Relaxed structures from a DFT study of these cases:
- a 2-atom Mo cluster on α-cristobalite SiO2(101) with 2.4 OSiMe3 and 2.4 OH per nm²
- a single Mo adatom on α-cristobalite SiO2(101) with 2.4 OSiMe3 and 2.4 OH per nm²
- a 3-atom Mo cluster on α-cristobalite SiO2(101) with 2.4 OSiMe3 and 2.4 OH per nm²
- a 4-atom Mo cluster on α-cristobalite SiO2(101) with 2.4 OSiMe3 and 2.4 OH per nm²
- a 5-atom Mo cluster on α-cristobalite SiO2(101) with 2.4 OSiMe3 and 2.4 OH per nm²
- a 6-atom Mo cluster on α-cristobalite SiO2(101) with 2.4 OSiMe3 and 2.4 OH per nm²

They can include metastable forms and reference structures, such as a clean host or a free molecule. Learned potentials proposed many of the starting structures, and made any amorphous part.

A slab (C12H48Mo4O64Si36), relaxed in PBEsol with the first 40 atoms held:
164
Lattice="12.8567 0 0 -2.0524 12.6918 0 0 0 30.6" pbc="T T F"
H 7.08 2.814 2
H 3.353 5.987 2
H -0.375 9.16 2
H 8.755 12.333 2
H 1.73 0.184 2.474
H 10.859 3.357 2.474
H 7.132 6.53 2.474
H 3.405 9.703 2.474
O 5.86 1.102 3.332
O 2.133 4.275 3.332
O 11.262 7.448 3.332
O 7.535 10.621 3.332
Si 6.589 2.542 3.355
Si 2.862 5.715 3.355
Si -0.866 8.888 3.355
Si 8.264 12.061 3.355
Si 2.254 0.294 3.843
O 9.266 0.518 3.774
Si 11.383 3.467 3.843
O 5.539 3.691 3.774
Si 7.656 6.64 3.843
O 1.812 6.864 3.774
Si 3.929 9.813 3.843
O 10.942 10.037 3.774
O 0 2.816 3.898
O 9.129 5.989 3.898
O 5.402 9.162 3.898
O 1.675 12.335 3.898
Si 5.232 0.017 4.345
O 2.383 1.84 4.29
Si 1.505 3.19 4.345
O 11.512 5.013 4.29
Si 10.634 6.363 4.345
O 7.785 8.186 4.29
Si 6.907 9.536 4.345
O 4.058 11.358 4.29
O 7.806 2.577 4.414
O 4.078 5.75 4.414
O 0.351 8.923 4.414
O 9.48 12.096 4.414
Si 9.105 1.723 4.845
O 10.419 2.669 4.885
Si 5.379 4.892 4.859
O 6.688 5.846 4.882
Si 1.65 8.068 4.85
O 2.963 9.016 4.882
Si 10.782 11.231 4.867
O -0.771 12.195 4.882
O 1.549 3.83 5.845
O 10.688 6.995 5.841
O 5.25 0.581 5.872
O 6.953 10.153 5.857
O 8.855 1.141 6.333
O 1.401 7.487 6.338
O 5.182 4.303 6.357
O 10.602 10.627 6.365
O 0.51 1.898 7.239
O 9.584 5.068 7.224
O 5.807 8.261 7.246
Si 10.238 6.551 7.332
Si 4.834 0.209 7.402
Si 1.133 3.397 7.351
Si 6.487 9.727 7.353
O 2.112 11.428 7.438
O 11.086 0.616 7.642
O 3.602 6.895 7.668
Si 9.58 1.194 7.775
O 7.359 3.77 7.791
Si 5.855 4.368 7.834
Si 2.114 7.528 7.79
O 3.759 1.298 7.93
O 9.116 7.574 7.897
O -0.121 10.07 7.898
Si -1.624 10.66 7.868
O 5.397 10.777 7.937
O -0.011 4.382 7.952
Si 12.562 0.903 8.221
Si 8.864 4.089 8.303
O 11.498 6.59 8.347
Si 5.061 7.252 8.278
O 6.138 0.3 8.368
O 9.697 2.696 8.382
O 2.388 3.467 8.366
O 5.938 5.893 8.4
O 2.222 9.019 8.416
O 7.725 9.737 8.399
O -1.557 12.203 8.396
Si 1.366 10.417 8.478
O 8.753 0.27 8.8
O 1.254 6.595 8.79
O 10.313 9.755 8.85
Si 3.632 2.574 8.921
O 4.978 3.483 8.859
Si -0.102 5.713 8.884
Si 8.972 8.839 8.911
Si 5.331 12.093 8.888
O 12.521 1.56 9.745
O 8.936 4.695 9.81
O 4.963 7.873 9.782
H 11.867 2.257 9.935
H 4.485 8.716 9.867
H 8.484 5.537 9.99
O 1.389 11.016 9.972
O 3.389 2.112 10.44
O -0.292 5.32 10.443
O 8.746 8.273 10.404
H -0.018 8.392 10.415
O 5.176 11.667 10.44
H 0.598 11.059 10.596
H 7.703 2.079 10.861
H 5.959 1.737 11.014
H 11.159 8.068 10.95
C -0.636 8.049 11.258
Mo 0.149 0.084 11.449
H 4.001 5.035 11.381
H 6.89 5.911 11.434
C 6.935 1.631 11.513
H 0.911 3.551 11.544
H 2.293 6.811 11.478
H 6.481 9.886 11.511
H 9.829 0.215 11.736
Si -0.116 6.329 11.776
H 5.346 3.988 11.893
Si 8.098 8.033 11.929
Si 5.296 12.542 11.86
Si 3.243 2.721 11.992
H 5.664 8.39 11.999
C 4.298 4.257 12.101
H 8.514 5.537 12.102
C 7.665 6.234 12.149
Mo 11.121 10.236 12.059
H -0.379 8.698 12.166
C 6.544 9.021 12.186
C 1.437 3.001 12.338
C 1.654 6.496 12.318
H 6.914 2.219 12.444
H 0.918 2.018 12.505
C 7.063 12.52 12.521
H 2.071 5.574 12.743
H 3.158 11.603 12.671
H 10.611 5.59 12.825
H 7.33 11.483 12.818
H 3.353 0.475 12.941
Mo 9.546 12.288 12.875
H 4.256 4.698 13.11
C 11.671 5.619 13.12
H 1.705 7.285 13.089
H 9.47 9.726 13.113
C 4.185 11.667 13.065
H 4.919 1.307 13.226
C 3.831 1.443 13.205
H 7.217 6.133 13.152
H 10.327 8.021 13.155
C 9.371 8.566 13.181
H 6.501 9.381 13.227
H 4.554 10.64 13.217
H 1.302 3.541 13.29
H 9.142 0.482 13.415
H 11.984 4.588 13.351
Mo -0.715 11.459 13.38
H 11.757 6.216 14.044
H 4.152 12.168 14.044
H 3.49 1.711 14.219
H 8.977 8.442 14.203

A slab (C12H48Mo4O64Si36), relaxed in rev-vdW-DF2 with the first 40 atoms held:
164
Lattice="12.8567 0 0 -2.0524 12.6918 0 0 0 30.6" pbc="T T F"
H 7.08 2.814 2
H 3.353 5.987 2
H -0.375 9.16 2
H 8.755 12.333 2
H 1.73 0.184 2.474
H 10.859 3.357 2.474
H 7.132 6.53 2.474
H 3.405 9.703 2.474
O 5.86 1.102 3.332
O 2.133 4.275 3.332
O 11.262 7.448 3.332
O 7.535 10.621 3.332
Si 6.589 2.542 3.355
Si 2.862 5.715 3.355
Si -0.866 8.888 3.355
Si 8.264 12.061 3.355
Si 2.254 0.294 3.843
O 9.266 0.518 3.774
Si 11.383 3.467 3.843
O 5.539 3.691 3.774
Si 7.656 6.64 3.843
O 1.812 6.864 3.774
Si 3.929 9.813 3.843
O 10.942 10.037 3.774
O 0 2.816 3.898
O 9.129 5.989 3.898
O 5.402 9.162 3.898
O 1.675 12.335 3.898
Si 5.232 0.017 4.345
O 2.383 1.84 4.29
Si 1.505 3.19 4.345
O 11.512 5.013 4.29
Si 10.634 6.363 4.345
O 7.785 8.186 4.29
Si 6.907 9.536 4.345
O 4.058 11.358 4.29
O 7.806 2.577 4.414
O 4.078 5.75 4.414
O 0.351 8.923 4.414
O 9.48 12.096 4.414
Si 9.103 1.719 4.851
O 10.42 2.668 4.894
Si 5.378 4.889 4.865
O 6.69 5.847 4.892
Si 1.649 8.065 4.858
O 2.965 9.015 4.892
Si 10.781 11.227 4.874
O -0.769 12.193 4.893
O 1.562 3.844 5.843
O 10.672 7.008 5.842
O 5.241 0.604 5.866
O 6.947 10.162 5.856
O 8.844 1.116 6.332
O 1.399 7.47 6.344
O 5.182 4.279 6.357
O 10.598 10.605 6.369
O 0.472 1.904 7.189
O 9.551 5.085 7.224
O 5.801 8.255 7.245
Si 1.106 3.401 7.337
Si 10.208 6.572 7.336
Si 4.802 0.212 7.386
Si 6.461 9.738 7.35
O 2.1 11.415 7.394
O 11.079 0.555 7.639
O 3.603 6.861 7.688
Si 9.579 1.163 7.772
O 7.36 3.722 7.816
Si 5.855 4.334 7.838
Si 2.115 7.505 7.801
O 3.7 1.279 7.918
O -0.049 4.395 7.911
O 9.088 7.601 7.907
O -0.126 10.039 7.922
Si -1.625 10.654 7.875
O 5.351 10.782 7.917
Si 12.559 0.895 8.194
O 9.732 2.681 8.347
Si 8.874 4.066 8.3
Si 5.072 7.229 8.28
O 6.102 0.319 8.361
O 2.338 3.455 8.389
O 5.956 5.868 8.392
O 11.473 6.61 8.353
O 2.238 9.007 8.412
O 7.693 9.772 8.408
O -1.524 12.212 8.369
Si 1.378 10.405 8.46
O 8.726 0.265 8.804
O 4.949 3.455 8.846
O 1.236 6.587 8.804
Si 3.593 2.554 8.921
Si -0.13 5.709 8.872
Si 8.939 8.869 8.927
O 10.29 9.78 8.872
Si 5.29 12.097 8.879
O 12.514 1.591 9.705
O 8.971 4.662 9.815
O 4.995 7.846 9.792
H 11.864 2.3 9.872
H 4.514 8.684 9.903
O 1.433 11.047 9.943
H 8.472 5.47 10.02
O -0.326 5.28 10.423
O 8.693 8.318 10.427
H -0.207 8.354 10.434
O 5.113 11.675 10.43
O 3.37 2.089 10.451
H 0.66 11.078 10.576
H 7.661 2.067 10.71
H 5.907 1.814 10.893
H 10.985 7.986 10.984
H 3.815 5.14 11.084
H 6.764 5.966 11.212
C -0.812 7.98 11.273
C 6.878 1.691 11.389
H 6.352 9.889 11.427
Mo 0.15 0.177 11.491
H 0.852 3.526 11.486
H 5.244 4.214 11.588
H 2.158 6.873 11.562
H 9.699 0.243 11.765
C 4.201 4.446 11.846
Si -0.237 6.27 11.782
Si 5.18 12.601 11.83
Si 3.23 2.848 11.945
Si 7.962 8.038 11.914
C 7.448 6.245 12.03
H 8.277 5.526 12.08
H 5.539 8.476 12.129
Mo 11.094 10.307 12.057
H -0.57 8.604 12.19
C 6.446 9.094 12.178
H 6.898 2.331 12.285
C 1.414 3.057 12.304
C 1.506 6.555 12.39
H 0.957 2.064 12.54
H 2.978 11.743 12.542
C 6.926 12.594 12.55
H 10.484 5.406 12.701
H 4.203 4.975 12.812
H 1.965 5.692 12.882
H 7.196 11.586 12.911
Mo 9.553 12.364 12.928
H 6.87 6.132 12.962
C 3.982 11.771 12.992
C 11.521 5.474 13.063
H 1.471 7.384 13.117
H 3.503 0.753 13.223
H 1.262 3.645 13.223
H 10.119 7.835 13.243
H 6.488 9.558 13.175
H 4.301 10.731 13.16
H 5 1.726 13.349
C 3.907 1.776 13.313
H 11.862 4.45 13.277
C 9.2 8.431 13.259
H 9.429 9.539 13.261
H 9.001 0.609 13.4
Mo -0.718 11.475 13.417
H 11.525 6.04 14.008
H 3.915 12.271 13.969
H 8.73 8.264 14.244
H 3.551 2.181 14.274

A slab (C12H48Mo5O64Si36), relaxed in r2SCAN+rVV10 with the first 40 atoms held:
165
Lattice="12.8567 0 0 -2.0524 12.6918 0 0 0 30.6" pbc="T T F"
H 7.08 2.814 2
H 3.353 5.987 2
H -0.375 9.16 2
H 8.755 12.333 2
H 1.73 0.184 2.474
H 10.859 3.357 2.474
H 7.132 6.53 2.474
H 3.405 9.703 2.474
O 5.86 1.102 3.332
O 2.133 4.275 3.332
O 11.262 7.448 3.332
O 7.535 10.621 3.332
Si 6.589 2.542 3.355
Si 2.862 5.715 3.355
Si -0.866 8.888 3.355
Si 8.264 12.061 3.355
Si 2.254 0.294 3.843
O 9.266 0.518 3.774
Si 11.383 3.467 3.843
O 5.539 3.691 3.774
Si 7.656 6.64 3.843
O 1.812 6.864 3.774
Si 3.929 9.813 3.843
O 10.942 10.037 3.774
O 0 2.816 3.898
O 9.129 5.989 3.898
O 5.402 9.162 3.898
O 1.675 12.335 3.898
Si 5.232 0.017 4.345
O 2.383 1.84 4.29
Si 1.505 3.19 4.345
O 11.512 5.013 4.29
Si 10.634 6.363 4.345
O 7.785 8.186 4.29
Si 6.907 9.536 4.345
O 4.058 11.358 4.29
O 7.806 2.577 4.414
O 4.078 5.75 4.414
O 0.351 8.923 4.414
O 9.48 12.096 4.414
Si 9.1 1.722 4.835
Si 5.377 4.892 4.849
Si 1.647 8.067 4.841
Si 10.779 11.237 4.847
O 10.41 2.668 4.87
O 6.682 5.846 4.866
O 2.957 9.015 4.867
O -0.773 12.188 4.868
O 1.552 3.848 5.827
O 10.701 6.995 5.829
O 6.964 10.149 5.849
O 5.256 0.591 5.854
O 8.843 1.128 6.309
O 5.189 4.302 6.34
O 1.404 7.483 6.32
O 10.578 10.648 6.343
O 0.416 1.939 7.131
O 9.448 5.202 7.247
O 5.738 8.321 7.239
Si 1.06 3.42 7.306
Si 10.2 6.635 7.318
Si 6.442 9.772 7.331
Si 4.769 0.242 7.357
O 2.025 11.474 7.381
O 11.028 0.614 7.669
O 3.566 6.935 7.72
Si 9.538 1.225 7.757
O 3.706 1.365 7.809
Si 5.812 4.391 7.83
Si 2.076 7.551 7.785
O 9.177 7.785 7.796
Si -1.668 10.745 7.831
O 5.368 10.871 7.832
O 7.31 3.787 7.859
O -0.057 4.453 7.86
O -0.194 10.114 7.906
Si 12.504 0.997 8.197
O 9.679 2.756 8.264
Si 8.828 4.132 8.295
O 5.905 5.927 8.344
Si 5.04 7.289 8.273
O 6.038 0.321 8.358
O 2.282 3.461 8.357
O 11.438 6.623 8.352
O 2.154 9.059 8.355
O 7.629 9.774 8.428
Si 1.316 10.453 8.429
O -1.599 12.283 8.367
O 8.645 0.369 8.785
Si 3.559 2.592 8.845
O 4.875 3.537 8.822
Si -0.152 5.74 8.839
O 1.189 6.638 8.769
Si 5.259 12.14 8.829
Si 8.922 8.933 8.907
O 10.186 9.986 8.879
O 12.519 1.735 9.633
O 8.975 4.679 9.812
O 5.014 7.89 9.78
H 11.804 2.322 9.896
H 4.618 8.755 9.927
O 1.367 11.073 9.909
H 8.559 5.515 10.045
O 3.353 2.035 10.332
O 8.723 8.221 10.328
O -0.334 5.308 10.379
O 5.088 11.64 10.351
H 0.585 11.068 10.524
H 0.224 8.292 10.659
H 7.358 2.023 10.787
Mo 10.555 11.5 10.87
H 5.663 1.593 11.013
H 6.724 5.992 11.122
H 11.368 8.299 11.109
H 6.457 9.842 11.345
H 0.84 3.446 11.418
C -0.484 7.987 11.434
H 9.528 0.376 11.538
C 6.652 1.536 11.467
H 3.811 4.822 11.555
H 0.665 1.776 11.844
Si -0.246 6.162 11.804
Si 8.04 7.989 11.832
Si 5.124 12.477 11.785
Si 3.063 2.486 11.894
C 7.401 6.235 11.946
H 2.201 6.48 11.857
H 8.154 5.452 12.036
C 1.233 2.694 12.107
H 5.135 3.787 12.066
C 6.57 9.088 12.123
C 4.08 4.008 12.23
H 5.657 8.493 12.152
H -0.144 8.517 12.35
H 6.648 2.114 12.394
C 6.912 12.588 12.368
H 3.575 0.1 12.52
H 10.355 5.41 12.477
Mo -1.545 10.239 12.5
C 1.448 6.121 12.563
H 3.119 11.292 12.588
H 7.252 11.539 12.562
Mo 9.245 12.204 12.634
H 1.746 5.139 12.918
C 11.353 5.377 12.918
H 6.795 6.192 12.857
Mo -0.789 12.508 12.884
C 3.587 1.082 13.026
H 10.24 7.756 13.016
C 4.108 11.515 12.996
H 0.966 2.966 13.13
H 11.616 4.324 13.051
H 6.685 9.594 13.084
C 9.291 8.263 13.187
H 4.595 10.563 13.212
H 9.025 0.497 13.288
H 3.964 4.372 13.254
H 4.607 1.19 13.397
H 1.456 6.802 13.42
H 9.427 9.357 13.366
H 2.955 1.039 13.936
H 11.312 5.838 13.907
H 3.975 12.042 13.942
H 8.895 7.872 14.131
Mo 10.657 11.958 14.453

A slab (C12H48Mo5O64Si36), relaxed in r2SCAN+rVV10 with the first 40 atoms held:
165
Lattice="12.8567 0 0 -2.0524 12.6918 0 0 0 30.6" pbc="T T F"
H 7.08 2.814 2
H 3.353 5.987 2
H -0.375 9.16 2
H 8.755 12.333 2
H 1.73 0.184 2.474
H 10.859 3.357 2.474
H 7.132 6.53 2.474
H 3.405 9.703 2.474
O 5.86 1.102 3.332
O 2.133 4.275 3.332
O 11.262 7.448 3.332
O 7.535 10.621 3.332
Si 6.589 2.542 3.355
Si 2.862 5.715 3.355
Si -0.866 8.888 3.355
Si 8.264 12.061 3.355
Si 2.254 0.294 3.843
O 9.266 0.518 3.774
Si 11.383 3.467 3.843
O 5.539 3.691 3.774
Si 7.656 6.64 3.843
O 1.812 6.864 3.774
Si 3.929 9.813 3.843
O 10.942 10.037 3.774
O 0 2.816 3.898
O 9.129 5.989 3.898
O 5.402 9.162 3.898
O 1.675 12.335 3.898
Si 5.232 0.017 4.345
O 2.383 1.84 4.29
Si 1.505 3.19 4.345
O 11.512 5.013 4.29
Si 10.634 6.363 4.345
O 7.785 8.186 4.29
Si 6.907 9.536 4.345
O 4.058 11.358 4.29
O 7.806 2.577 4.414
O 4.078 5.75 4.414
O 0.351 8.923 4.414
O 9.48 12.096 4.414
Si 1.651 8.076 4.826
Si 10.776 11.238 4.847
Si 9.103 1.715 4.85
O 10.405 2.674 4.867
Si 5.377 4.892 4.855
O 6.684 5.84 4.864
O 2.959 9.019 4.863
O -0.775 12.19 4.863
O 5.276 0.655 5.83
O 10.682 6.962 5.844
O 7.033 10.154 5.828
O 1.443 3.786 5.858
O 8.897 1.111 6.333
O 1.42 7.512 6.308
O 10.561 10.639 6.328
O 5.178 4.333 6.361
O 5.804 8.283 7.172
O 1.895 11.552 7.174
Si 4.718 0.278 7.295
O 9.476 5.161 7.331
Si 10.169 6.627 7.331
Si 6.469 9.752 7.279
O 0.279 2.017 7.426
Si 0.981 3.468 7.382
O 3.574 7.008 7.728
O 5.333 10.833 7.655
Si 9.491 1.155 7.838
O 3.684 1.406 7.794
Si 2.099 7.647 7.758
O 9.069 7.722 7.768
O -0.2 10.086 7.843
Si -1.681 10.735 7.819
O 10.982 0.554 7.887
O 7.269 3.83 7.899
Si 5.769 4.426 7.866
O -0.057 4.574 7.959
O 9.574 2.695 8.343
O 2.283 3.552 8.332
Si 8.793 4.095 8.327
Si 5.057 7.348 8.268
O 2.209 9.178 8.28
Si 1.299 10.516 8.267
O -1.541 12.265 8.311
O 5.934 0.206 8.355
Si 12.469 0.923 8.429
O 5.85 5.949 8.406
O 11.379 6.694 8.393
O 7.622 9.791 8.412
O 1.159 6.811 8.743
O 8.52 0.279 8.786
Si 3.51 2.635 8.831
Si 8.928 8.928 8.842
O 10.22 9.896 8.81
Si 5.169 12.006 8.75
O 4.849 3.544 8.853
Si -0.158 5.895 8.888
O 5.043 8.064 9.718
H 4.801 8.996 9.786
O 1.379 11.163 9.758
O 8.934 4.627 9.888
H 0.881 11.972 9.92
O 12.51 1.414 9.955
H 8.786 5.561 10.086
O 4.964 11.254 10.165
O 3.194 2.041 10.285
O 8.776 8.272 10.303
H 0.15 8.879 10.41
H 11.726 1.734 10.476
O -0.237 5.656 10.484
H 5.094 0.836 10.951
H 2.672 5.991 11.042
H 2.557 7.741 11.017
H 11.431 8.348 10.982
H 6.73 1.482 11.187
C -0.371 8.416 11.249
H 8.823 11.179 11.317
H 1.306 4.195 11.446
C 5.977 0.793 11.585
Si 0.363 6.745 11.617
C 2.23 6.849 11.555
H 6.187 9.299 11.644
H 0.451 2.629 11.746
Mo 9.818 3.312 11.677
Si 4.637 11.792 11.706
H 10.361 10.464 11.778
H 6.905 12.464 11.753
Si 2.882 2.352 11.882
Si 8.587 8.761 11.89
H 2.6 10.459 11.951
C 9.295 10.483 12.017
C 1.285 3.292 12.052
H 6.424 7.625 12.108
H -0.272 9.093 12.102
H 5.206 3.237 12.233
H 1.788 0.211 12.281
H 3.988 4.508 12.279
C 6.777 8.645 12.283
H 3.998 9.553 12.547
C 3.533 10.541 12.513
H 3.519 0.045 12.629
H 5.723 1.156 12.583
C 4.2 3.477 12.573
H 2.656 6.892 12.561
C 6.274 12.047 12.569
C 2.659 0.709 12.719
H 9.36 6.536 12.712
Mo 11.707 3.612 12.947
Mo 9.898 1.353 12.953
C 9.492 7.585 13.004
H 10.561 7.785 13.039
H 9.191 10.896 13.025
H 6.765 11.177 12.994
H 1.228 3.532 13.125
H 11.648 5.668 13.291
C -0.168 6.105 13.288
H 6.577 8.898 13.327
H 8.128 0.106 13.368
H 3.293 10.834 13.538
H 4.195 3.447 13.667
H 0.555 5.418 13.735
H 2.441 0.846 13.782
H -0.275 6.921 14.008
H 9.108 7.68 14.024
Mo 9.201 3.141 14.171
Mo 11.245 2.476 14.871

A slab (C12H48Mo5O64Si36), relaxed in r2SCAN+rVV10 with the first 40 atoms held:
165
Lattice="12.8567 0 0 -2.0524 12.6918 0 0 0 30.6" pbc="T T F"
H 7.08 2.814 2
H 3.353 5.987 2
H -0.375 9.16 2
H 8.755 12.333 2
H 1.73 0.184 2.474
H 10.859 3.357 2.474
H 7.132 6.53 2.474
H 3.405 9.703 2.474
O 5.86 1.102 3.332
O 2.133 4.275 3.332
O 11.262 7.448 3.332
O 7.535 10.621 3.332
Si 6.589 2.542 3.355
Si 2.862 5.715 3.355
Si -0.866 8.888 3.355
Si 8.264 12.061 3.355
Si 2.254 0.294 3.843
O 9.266 0.518 3.774
Si 11.383 3.467 3.843
O 5.539 3.691 3.774
Si 7.656 6.64 3.843
O 1.812 6.864 3.774
Si 3.929 9.813 3.843
O 10.942 10.037 3.774
O 0 2.816 3.898
O 9.129 5.989 3.898
O 5.402 9.162 3.898
O 1.675 12.335 3.898
Si 5.232 0.017 4.345
O 2.383 1.84 4.29
Si 1.505 3.19 4.345
O 11.512 5.013 4.29
Si 10.634 6.363 4.345
O 7.785 8.186 4.29
Si 6.907 9.536 4.345
O 4.058 11.358 4.29
O 7.806 2.577 4.414
O 4.078 5.75 4.414
O 0.351 8.923 4.414
O 9.48 12.096 4.414
Si 9.103 1.722 4.836
Si 5.377 4.892 4.848
Si 1.648 8.069 4.837
O 10.413 2.667 4.867
O 6.682 5.846 4.866
O 2.957 9.015 4.866
Si 10.779 11.233 4.852
O -0.777 12.195 4.868
O 1.512 3.829 5.837
O 10.677 7.016 5.821
O 6.959 10.163 5.841
O 5.262 0.596 5.856
O 8.871 1.127 6.315
O 5.196 4.291 6.335
O 1.412 7.481 6.314
O 10.602 10.619 6.337
O 9.599 5.061 7.16
O 5.797 8.273 7.197
O 0.508 1.899 7.255
Si 1.114 3.404 7.344
Si 10.224 6.55 7.296
Si 6.484 9.729 7.324
Si 4.827 0.212 7.368
O 2.09 11.441 7.365
O 11.088 0.612 7.647
O 3.604 6.906 7.661
Si 9.582 1.183 7.758
O 7.374 3.787 7.781
Si 5.869 4.367 7.805
Si 2.118 7.528 7.761
Si -1.637 10.618 7.833
O 3.761 1.305 7.888
O 9.088 7.539 7.871
O -0.123 10.071 7.87
O 5.402 10.78 7.9
O -0.009 4.38 7.981
Si 12.567 0.879 8.208
Si 8.893 4.09 8.248
Si 5.073 7.257 8.229
O 6.116 0.274 8.345
O 9.695 2.691 8.327
O 2.401 3.485 8.306
O 5.936 5.896 8.337
O 11.493 6.596 8.287
O 2.224 9.03 8.35
O 7.717 9.716 8.363
Si 1.373 10.417 8.403
O -1.592 12.154 8.385
O 1.243 6.608 8.744
O 8.728 0.275 8.768
O 4.984 3.482 8.816
O 10.303 9.694 8.781
Si 3.633 2.591 8.854
Si -0.115 5.745 8.859
Si 8.952 8.81 8.876
Si 5.32 12.086 8.853
O 9.014 4.728 9.731
O 5.026 7.878 9.728
O 12.593 1.443 9.753
H 8.589 5.573 9.903
H 4.593 8.728 9.857
O 1.435 11.019 9.893
H 12.048 2.179 10.048
H -0.153 8.518 10.343
O 3.355 2.13 10.362
O -0.321 5.44 10.423
O 8.697 8.24 10.356
O 5.158 11.638 10.389
H 0.663 11.221 10.468
H 7.446 2.013 10.829
H 6.609 5.925 10.859
H 5.749 1.578 11.032
H 11.09 8.241 10.96
C -0.708 8.175 11.22
Mo 10.811 12.358 11.245
H 2.255 6.951 11.341
H 6.418 9.837 11.346
H 1.037 3.885 11.428
C 6.732 1.524 11.501
H 4.044 4.963 11.509
C 7.216 6.146 11.74
Si -0.138 6.471 11.731
H 9.643 0.382 11.815
Si 7.887 7.883 11.764
Si 5.193 12.461 11.833
Si 3.149 2.698 11.898
H 7.968 5.365 11.866
H 5.339 3.858 11.954
H -0.45 8.886 12.028
H 5.535 8.519 12.118
C 6.486 9.054 12.1
H 0.735 2.312 12.199
C 1.394 3.192 12.19
C 4.305 4.129 12.166
C 1.649 6.684 12.21
H 6.71 2.105 12.426
H 3.609 0.301 12.469
H 3.105 11.353 12.525
C 6.934 12.552 12.535
H 6.542 6.08 12.599
H 2.088 5.806 12.678
H 7.316 11.53 12.724
H 10.69 5.518 12.768
Mo 10.572 10.121 12.818
H 1.714 7.513 12.922
H 10.135 7.743 12.927
C 3.566 1.255 13.039
C 4.077 11.536 12.99
Mo 9.462 12.194 13.015
Mo -0.552 12.44 12.969
C 11.717 5.702 13.093
H 6.638 9.527 13.072
H 1.306 3.672 13.169
H 4.251 4.495 13.195
C 9.1 7.992 13.18
H 4.508 10.564 13.234
H -0.71 4.738 13.371
H 8.935 0.428 13.472
H 4.561 1.348 13.479
H 9.022 8.987 13.689
H 2.893 1.198 13.922
H 3.913 12.07 13.927
H 11.69 6.332 13.986
H 8.836 7.285 13.972
Mo -1.532 11.159 14.609
